Relaxed structures: Fd-3m Ag2MoO4(111) on P63/mmc WSe2(0001)

2 cells of Ag2MoO4(111) on 8 of WSe2(0001), with [1-10] along [11-20]; the film is strained by +1.0% and +1.0% in the plane and −1.3% along its normal. The learned potential PET-MAD placed the film on the substrate, for up to three pairs of terminations. DFT then relaxed up to 6 Å on each side of the interface, with the rest of the substrate held and the rest of the film rigid, and the same atoms of each slab alone.

The interface (32 Ag, 16 Mo, 64 O, 64 Se and 32 W atoms), relaxed in r2SCAN+rVV10:
208
Lattice="6.5986 0 0 0 11.4292 0 0 0 60.48" pbc="T T F"
Se 1.656 0.946 6.931
Se 4.955 0.946 6.931
Se 0.006 3.803 6.931
Se 3.306 3.803 6.931
Se 1.656 6.66 6.931
Se 4.955 6.66 6.931
Se 0.006 9.518 6.931
Se 3.306 9.518 6.931
W 0.004 1.898 8.594
W 3.303 1.898 8.594
W 1.653 4.755 8.594
W 4.953 4.755 8.594
W 0.004 7.613 8.594
W 3.303 7.613 8.594
W 1.653 10.47 8.594
W 4.953 10.47 8.594
Se 1.653 0.945 10.255
Se 4.953 0.945 10.255
Se 0.004 3.803 10.255
Se 3.303 3.803 10.255
Se 1.653 6.66 10.255
Se 4.953 6.66 10.255
Se 0.004 9.517 10.255
Se 3.303 9.517 10.255
Se 0 1.905 13.57
Se 3.299 1.905 13.57
Se 1.65 4.762 13.57
Se 4.949 4.762 13.57
Se 0 7.619 13.57
Se 3.299 7.619 13.57
Se 1.65 10.477 13.57
Se 4.949 10.477 13.57
W 1.65 0.952 15.237
W 4.949 0.952 15.237
W 0 3.81 15.237
W 3.299 3.81 15.237
W 1.65 6.667 15.237
W 4.949 6.667 15.237
W 0 9.524 15.237
W 3.299 9.524 15.237
Se 0 1.905 16.903
Se 3.299 1.905 16.903
Se 1.65 4.762 16.903
Se 4.949 4.762 16.903
Se 0 7.619 16.903
Se 3.299 7.619 16.903
Se 1.65 10.477 16.903
Se 4.949 10.477 16.903
Se 1.65 0.952 20.112
Se 4.949 0.952 20.112
Se 0 3.81 20.112
Se 3.299 3.81 20.112
Se 1.65 6.667 20.112
Se 4.949 6.667 20.112
Se 0 9.524 20.112
Se 3.299 9.524 20.112
W 0 1.905 21.778
W 3.299 1.905 21.778
W 1.65 4.762 21.778
W 4.949 4.762 21.778
W 0 7.619 21.778
W 3.299 7.619 21.778
W 1.65 10.477 21.778
W 4.949 10.477 21.778
Se 1.65 0.952 23.445
Se 4.949 0.952 23.445
Se 0 3.81 23.445
Se 3.299 3.81 23.445
Se 1.65 6.667 23.445
Se 4.949 6.667 23.445
Se 0 9.524 23.445
Se 3.299 9.524 23.445
Se 3.276 1.888 26.734
Se 6.571 1.883 26.748
Se 1.628 4.753 26.737
Se 4.92 4.758 26.721
Se 3.28 7.623 26.749
Se 6.569 7.627 26.735
Se 4.928 10.466 26.747
Se 1.623 10.467 26.75
W 1.64 0.94 28.413
W 4.908 0.932 28.412
W 3.291 3.79 28.399
W 6.556 3.807 28.388
W 1.609 6.671 28.392
W 4.941 6.651 28.404
W 3.279 9.536 28.417
W 6.571 9.518 28.426
Se 6.569 1.901 30.039
Se 1.622 4.752 30.023
Se 3.274 7.608 30.036
Se 3.276 1.898 30.095
Se 4.926 4.751 30.078
Se 6.576 7.608 30.093
Se 1.627 10.472 30.095
Se 4.924 10.472 30.105
Ag 6.523 1.82 32.54
Ag 1.447 4.679 32.515
Ag 3.094 7.626 32.522
O 1.676 0.757 33.449
O 0.296 9.649 33.408
O 6.197 3.893 33.548
O 3.176 9.664 33.456
O 3.289 3.919 33.605
O 4.759 6.408 33.551
O 1.432 6.636 33.7
O 4.878 0.936 33.764
Mo 1.697 10.493 34.019
Mo 4.751 4.755 34.157
Ag 5.069 8.702 34.582
Ag 1.696 2.716 34.942
Mo 4.947 0.909 35.509
Mo 1.45 6.669 35.485
O 1.65 10.476 35.803
O 4.782 4.775 35.93
O 6.423 1.773 36.045
O 2.913 7.497 36.025
O 1.461 4.99 36.062
O 6.598 7.521 36.067
O 4.964 10.645 36.075
O 3.517 1.746 36.161
Ag 6.453 3.806 37.448
Ag 4.78 6.691 37.431
Ag 3.24 9.504 37.365
Ag 0.023 9.572 37.449
Ag 1.576 0.845 37.46
Ag 3.165 3.814 37.455
O 3.381 0.096 38.842
O 6.253 0.136 38.831
O 4.854 2.646 38.842
O 0.082 5.811 38.842
O 2.954 5.851 38.831
O 1.554 8.36 38.842
O 1.545 2.853 38.924
O 4.845 8.568 38.924
Mo 4.815 0.968 39.436
Mo 1.516 6.682 39.436
Ag 4.835 4.764 40.075
Ag 1.536 10.479 40.075
Mo 1.551 2.85 40.711
Mo 4.85 8.565 40.711
O 4.82 0.965 41.223
O 1.521 6.679 41.223
O 1.512 1.173 41.306
O 0.116 3.681 41.324
O 2.988 3.718 41.305
O 4.812 6.888 41.306
O 3.416 9.396 41.324
O 6.287 9.433 41.305
Ag 3.184 0.003 42.706
Ag 6.482 0.002 42.704
Ag 4.832 2.858 42.708
Ag 3.183 5.717 42.704
Ag 6.484 5.718 42.706
Ag 1.533 8.573 42.708
O 0.082 2.001 44.107
O 2.954 2.041 44.096
O 1.554 4.551 44.107
O 3.381 7.716 44.107
O 6.253 7.756 44.096
O 4.854 10.265 44.107
O 4.845 4.758 44.188
O 1.545 10.473 44.188
Mo 1.516 2.873 44.701
Mo 4.815 8.587 44.701
Ag 4.835 0.954 45.34
Ag 1.536 6.669 45.34
Mo 4.85 4.755 45.976
Mo 1.551 10.47 45.976
O 1.521 2.869 46.488
O 4.82 8.584 46.488
O 4.812 3.078 46.571
O 3.416 5.586 46.589
O 6.287 5.623 46.57
O 1.512 8.793 46.571
O 0.116 11.3 46.589
O 2.988 11.337 46.57
Ag 6.473 7.54 47.924
Ag 4.871 10.489 47.91
Ag 3.152 1.972 47.952
Ag 2.804 7.509 48.03
Ag 6.569 2.081 48.061
Ag 1.232 4.962 48.087
O 1.551 0.569 49.222
O 0.193 9.412 49.215
O 4.857 1.009 49.291
O 5.661 4.178 49.3
O 4.627 6.764 49.274
O 3.129 9.544 49.314
O 2.839 4.286 49.42
Mo 1.606 10.328 49.834
Mo 4.349 5.131 49.963
Ag 1.689 2.621 50.458
Ag 5.029 8.758 50.6
O 2.245 6.706 50.8
Mo 4.924 1.095 51.087
O 6.463 1.837 51.606
O 3.597 2.052 51.647
O 1.543 10.374 51.565
O 4.612 5.121 51.712
O 4.819 10.888 51.772
O 6.547 7.713 52.19
Ag 6.552 3.864 52.275
Mo 1.509 6.889 52.379
Ag 3.395 9.666 52.761
Ag 4.601 7.129 52.916
O 1.24 5.318 53.105
O 2.6 7.803 53.515

The strained slab of Fd-3m Ag2MoO4(111) alone (32 Ag, 16 Mo and 64 O atoms), relaxed in r2SCAN+rVV10:
112
Lattice="6.5986 0 0 0 11.4292 0 0 0 34.56" pbc="T T F"
O 4.156 5.489 6.739
O 1.617 11.408 7.013
Ag 6.529 1.185 7.205
O 5.584 3.126 7.186
Ag 3.739 7.439 7.195
Ag 0.625 4.501 7.446
O 3.671 9.456 7.655
O 2.689 3.278 7.819
Mo 4.244 4.134 7.86
O 1.545 6.335 8.072
Mo 2.172 10.271 8.233
O 4.447 0.727 8.272
O 0.921 9.082 8.47
Ag 5.287 8.798 9.096
Ag 1.417 2.4 9.36
O 4.604 4.648 9.505
Mo 1.407 6.583 9.827
O 2.421 11.034 9.844
Mo 4.652 0.829 9.995
O 6.162 1.764 10.304
O 6.465 7.325 10.39
O 2.813 7.496 10.406
O 1.457 4.968 10.561
O 3.399 1.874 10.733
O 5.02 10.625 10.672
Ag 4.709 6.511 11.646
Ag 6.323 3.828 11.689
Ag 3.303 3.948 11.722
Ag 3.111 9.506 11.688
Ag 1.458 0.757 11.795
Ag 0.053 9.496 11.81
O 3.377 0.095 13.15
O 6.249 0.135 13.138
O 4.85 2.644 13.149
O 0.078 5.809 13.15
O 2.95 5.849 13.138
O 1.55 8.359 13.149
O 1.541 2.852 13.231
O 4.841 8.566 13.231
Mo 4.811 0.966 13.743
Mo 1.512 6.681 13.743
Ag 4.831 4.763 14.382
Ag 1.532 10.477 14.382
Mo 1.547 2.849 15.018
Mo 4.846 8.563 15.018
O 4.816 0.963 15.53
O 1.517 6.678 15.53
O 1.508 1.172 15.613
O 0.112 3.679 15.631
O 2.984 3.716 15.612
O 4.808 6.886 15.613
O 3.412 9.394 15.631
O 6.283 9.431 15.612
Ag 3.18 0.002 17.013
Ag 6.478 0.001 17.012
Ag 4.828 2.857 17.015
Ag 3.179 5.715 17.012
Ag 6.479 5.716 17.013
Ag 1.528 8.571 17.015
O 0.078 2 18.414
O 2.95 2.04 18.403
O 1.55 4.549 18.414
O 3.377 7.714 18.414
O 6.249 7.754 18.403
O 4.85 10.264 18.414
O 4.841 4.757 18.496
O 1.541 10.471 18.496
Mo 1.512 2.871 19.008
Mo 4.811 8.586 19.008
Ag 4.831 0.953 19.647
Ag 1.532 6.667 19.647
Mo 4.846 4.754 20.283
Mo 1.547 10.468 20.283
O 1.517 2.868 20.795
O 4.816 8.582 20.795
O 4.808 3.077 20.878
O 3.412 5.584 20.896
O 6.283 5.621 20.877
O 1.508 8.791 20.878
O 0.112 11.299 20.896
O 2.984 11.336 20.877
Ag 6.469 7.539 22.231
Ag 4.867 10.488 22.217
Ag 3.148 1.971 22.259
Ag 2.8 7.508 22.337
Ag 6.565 2.08 22.369
Ag 1.228 4.96 22.394
O 1.547 0.567 23.529
O 0.189 9.41 23.522
O 4.853 1.008 23.599
O 5.657 4.177 23.607
O 4.623 6.762 23.581
O 3.125 9.543 23.621
O 2.835 4.285 23.728
Mo 1.602 10.327 24.141
Mo 4.345 5.129 24.27
Ag 1.685 2.62 24.765
Ag 5.026 8.757 24.907
O 2.241 6.705 25.107
Mo 4.92 1.093 25.394
O 6.459 1.835 25.913
O 1.539 10.373 25.873
O 3.593 2.05 25.955
O 4.608 5.119 26.019
O 4.816 10.887 26.08
O 6.543 7.712 26.497
Ag 6.548 3.863 26.582
Mo 1.505 6.887 26.687
Ag 3.391 9.665 27.069
Ag 4.597 7.127 27.223
O 1.236 5.316 27.412
O 2.596 7.801 27.822

The interface (32 Ag, 16 Mo, 64 O, 64 Se and 32 W atoms), relaxed in r2SCAN+rVV10:
208
Lattice="6.5986 0 0 0 11.4292 0 0 0 61.44" pbc="T T F"
Se 1.656 0.946 6.663
Se 4.955 0.946 6.663
Se 0.006 3.803 6.663
Se 3.306 3.803 6.663
Se 1.656 6.66 6.663
Se 4.955 6.66 6.663
Se 0.006 9.518 6.663
Se 3.306 9.518 6.663
W 0.004 1.898 8.326
W 3.303 1.898 8.326
W 1.653 4.755 8.326
W 4.953 4.755 8.326
W 0.004 7.613 8.326
W 3.303 7.613 8.326
W 1.653 10.47 8.326
W 4.953 10.47 8.326
Se 1.653 0.945 9.987
Se 4.953 0.945 9.987
Se 0.004 3.803 9.987
Se 3.303 3.803 9.987
Se 1.653 6.66 9.987
Se 4.953 6.66 9.987
Se 0.004 9.517 9.987
Se 3.303 9.517 9.987
Se 0 1.905 13.303
Se 3.299 1.905 13.303
Se 1.65 4.762 13.303
Se 4.949 4.762 13.303
Se 0 7.619 13.303
Se 3.299 7.619 13.303
Se 1.65 10.477 13.303
Se 4.949 10.477 13.303
W 1.65 0.952 14.969
W 4.949 0.952 14.969
W 0 3.81 14.969
W 3.299 3.81 14.969
W 1.65 6.667 14.969
W 4.949 6.667 14.969
W 0 9.524 14.969
W 3.299 9.524 14.969
Se 0 1.905 16.635
Se 3.299 1.905 16.635
Se 1.65 4.762 16.635
Se 4.949 4.762 16.635
Se 0 7.619 16.635
Se 3.299 7.619 16.635
Se 1.65 10.477 16.635
Se 4.949 10.477 16.635
Se 1.65 0.952 19.845
Se 4.949 0.952 19.845
Se 0 3.81 19.845
Se 3.299 3.81 19.845
Se 1.65 6.667 19.845
Se 4.949 6.667 19.845
Se 0 9.524 19.845
Se 3.299 9.524 19.845
W 0 1.905 21.511
W 3.299 1.905 21.511
W 1.65 4.762 21.511
W 4.949 4.762 21.511
W 0 7.619 21.511
W 3.299 7.619 21.511
W 1.65 10.477 21.511
W 4.949 10.477 21.511
Se 1.65 0.952 23.177
Se 4.949 0.952 23.177
Se 0 3.81 23.177
Se 3.299 3.81 23.177
Se 1.65 6.667 23.177
Se 4.949 6.667 23.177
Se 0 9.524 23.177
Se 3.299 9.524 23.177
Se 0.015 1.916 26.475
Se 3.302 1.917 26.475
Se 1.66 4.768 26.451
Se 4.959 4.778 26.467
Se 3.323 7.653 26.457
Se 6.598 7.652 26.457
Se 1.659 10.495 26.509
Se 4.958 10.484 26.482
W 4.957 0.965 28.133
W 0.009 3.828 28.135
W 3.309 3.828 28.135
W 1.662 6.69 28.093
W 4.96 6.684 28.133
W 1.658 0.98 28.161
W 0.001 9.534 28.16
W 3.317 9.534 28.16
Se 3.325 1.927 29.805
Se 6.589 1.925 29.803
Se 1.66 4.813 29.772
Se 4.959 4.782 29.804
Se 0.033 7.61 29.786
Se 3.292 7.611 29.789
Se 1.658 10.493 29.834
Se 4.958 10.504 29.82
O 1.616 3.056 31.978
O 5.014 8.278 32.097
Ag 1.694 10.64 32.486
Mo 1.527 2.816 33.663
Mo 5 8.819 33.706
O 3.661 10.042 33.836
O 1.374 1.036 33.97
O 0.089 9.435 34.097
O 0.107 3.714 34.305
O 3.028 3.473 34.399
O 4.628 7.405 34.714
Ag 4.883 2.55 35.338
Ag 3.174 5.579 35.339
Ag 3.302 0.042 35.432
Ag 6.488 5.612 35.415
Ag 1.549 8.242 35.46
Ag 6.388 11.335 35.466
O 0.009 1.796 36.786
O 4.863 9.794 36.755
O 2.955 1.66 36.861
O 1.592 4.235 36.886
O 4.781 4.467 36.889
O 6.218 7.25 36.93
O 3.158 7.418 36.937
O 1.506 10.189 36.883
Mo 1.507 2.559 37.401
Mo 4.742 8.15 37.385
Ag 4.818 0.566 38.063
Ag 1.477 6.288 38.18
Mo 4.79 4.427 38.658
Mo 1.491 10.142 38.658
O 1.461 2.541 39.17
O 4.76 8.255 39.17
O 4.752 2.75 39.253
O 3.356 5.258 39.271
O 6.227 5.295 39.252
O 1.452 8.464 39.253
O 0.057 10.972 39.271
O 2.928 11.009 39.252
Ag 3.123 1.579 40.651
Ag 6.424 1.579 40.653
Ag 1.473 4.435 40.655
Ag 3.124 7.294 40.653
Ag 6.423 7.293 40.651
Ag 4.772 10.149 40.655
O 6.193 3.618 42.043
O 2.894 9.332 42.043
O 1.495 0.412 42.054
O 4.785 0.62 42.136
O 3.321 3.578 42.054
O 4.794 6.127 42.054
O 1.486 6.335 42.136
O 0.022 9.292 42.054
Mo 4.755 4.449 42.648
Mo 1.456 10.164 42.648
Ag 1.476 2.531 43.287
Ag 4.775 8.245 43.287
Mo 4.79 0.617 43.923
Mo 1.491 6.332 43.923
O 4.76 4.446 44.435
O 1.461 10.16 44.435
O 3.356 1.448 44.536
O 6.227 1.485 44.517
O 1.452 4.655 44.518
O 0.057 7.162 44.536
O 2.928 7.199 44.517
O 4.752 10.369 44.518
Ag 1.473 0.625 45.92
Ag 3.124 3.484 45.918
Ag 6.423 3.483 45.916
Ag 4.772 6.34 45.92
Ag 3.123 9.198 45.916
Ag 6.424 9.199 45.918
O 4.794 2.317 47.319
O 0.022 5.482 47.319
O 2.894 5.522 47.308
O 1.495 8.032 47.319
O 3.321 11.197 47.319
O 6.193 11.237 47.308
O 1.486 2.525 47.401
O 4.785 8.239 47.401
Mo 4.755 0.639 47.913
Mo 1.456 6.354 47.913
Ag 4.722 4.453 48.423
Ag 1.551 10.141 48.446
Mo 1.424 2.584 49.175
Mo 4.876 8.199 49.177
O 4.765 0.627 49.688
O 6.456 3.237 49.681
O 1.422 6.356 49.677
O 4.928 6.496 49.666
O 6.32 9.173 49.651
O 1.619 0.931 49.788
O 2.762 3.588 49.771
O 3.41 8.942 49.806
Ag 4.781 2.831 51.11
Ag 6.535 10.91 51.051
Ag 2.849 11.008 51.066
Ag 3.017 5.3 51.233
Ag 1.327 8.312 51.242
Ag 6.199 5.496 51.362
O 5.758 7.796 52.029
O 0.853 3.912 52.299
O 2.937 7.189 52.394
O 0.414 1.014 52.619
O 3.189 2.149 52.552
O 3.921 10.015 52.728
Ag 4.844 0.639 53.041
Mo 4.294 8.245 52.955
Mo 1.468 2.433 53.069
O 4.591 7.955 54.592
O 1.409 2.615 54.75

The strained slab of Fd-3m Ag2MoO4(111) alone (32 Ag, 16 Mo and 64 O atoms), relaxed in r2SCAN+rVV10:
112
Lattice="6.5986 0 0 0 11.4292 0 0 0 36" pbc="T T F"
O 4.858 8.187 6.566
O 1.608 2.844 6.712
Mo 4.798 8.363 8.245
Ag 1.416 10.188 8.239
Mo 1.96 2.548 8.338
O 2.401 0.785 8.539
O 5.858 9.779 8.706
O 3.074 8.651 8.76
O 3.294 3.644 8.881
O 5.407 6.872 9.01
O 0.507 2.932 9.314
Ag 4.935 2.508 10.022
Ag 0.056 5.319 9.971
Ag 3.261 5.516 10.037
Ag 1.49 8.004 10.192
Ag 3.395 11.202 10.222
Ag 6.312 11.337 10.236
O 2.879 1.874 11.474
O 3.513 7.194 11.524
O 4.625 9.871 11.505
O 1.32 4.304 11.618
O 4.844 4.445 11.604
O 6.426 7.583 11.61
O 1.498 10.178 11.592
O 6.563 1.588 11.67
Mo 1.397 2.595 12.101
Mo 4.846 8.216 12.108
Ag 4.711 0.659 12.821
Ag 1.55 6.343 12.837
Mo 4.816 4.45 13.37
Mo 1.517 10.165 13.37
O 1.487 2.564 13.882
O 4.786 8.278 13.882
O 4.778 2.773 13.964
O 3.382 5.28 13.982
O 6.253 5.317 13.963
O 1.478 8.487 13.964
O 0.083 10.995 13.982
O 2.954 11.032 13.963
Ag 3.149 1.602 15.363
Ag 6.45 1.603 15.365
Ag 1.499 4.458 15.367
Ag 3.15 7.317 15.365
Ag 6.449 7.316 15.363
Ag 4.798 10.172 15.367
O 1.521 0.435 16.765
O 4.811 0.643 16.847
O 3.347 3.601 16.766
O 6.219 3.641 16.755
O 4.82 6.15 16.765
O 1.512 6.358 16.847
O 0.048 9.315 16.766
O 2.92 9.355 16.755
Mo 4.781 4.472 17.36
Mo 1.482 10.187 17.36
Ag 1.502 2.554 17.998
Ag 4.801 8.268 17.998
Mo 4.816 0.64 18.634
Mo 1.517 6.355 18.634
O 4.786 4.469 19.147
O 1.487 10.183 19.147
O 3.382 1.471 19.247
O 6.253 1.508 19.228
O 1.478 4.678 19.229
O 0.083 7.185 19.247
O 2.954 7.222 19.228
O 4.778 10.392 19.229
Ag 1.499 0.648 20.632
Ag 3.15 3.507 20.63
Ag 6.449 3.506 20.628
Ag 4.798 6.363 20.632
Ag 3.149 9.221 20.628
Ag 6.45 9.222 20.63
O 4.82 2.34 22.03
O 0.048 5.505 22.031
O 2.92 5.545 22.019
O 1.521 8.055 22.03
O 3.347 11.22 22.031
O 6.219 11.26 22.019
O 1.512 2.548 22.112
O 4.811 8.262 22.112
Mo 4.781 0.662 22.625
Mo 1.482 6.377 22.625
Ag 4.748 4.476 23.134
Ag 1.577 10.164 23.158
Mo 1.45 2.607 23.886
Mo 4.902 8.222 23.888
O 4.791 0.65 24.4
O 6.482 3.26 24.392
O 1.448 6.379 24.389
O 4.955 6.519 24.378
O 6.346 9.196 24.362
O 1.645 0.954 24.499
O 2.788 3.611 24.482
O 3.436 8.965 24.517
Ag 4.807 2.854 25.822
Ag 6.561 10.933 25.763
Ag 2.875 11.031 25.777
Ag 3.043 5.323 25.944
Ag 1.353 8.335 25.954
Ag 6.225 5.519 26.073
O 5.784 7.819 26.741
O 0.879 3.935 27.011
O 2.963 7.212 27.105
O 0.44 1.037 27.331
O 3.215 2.172 27.263
O 3.947 10.039 27.44
Mo 4.32 8.268 27.666
Ag 4.87 0.662 27.752
Mo 1.494 2.455 27.781
O 4.617 7.978 29.303
O 1.435 2.638 29.462
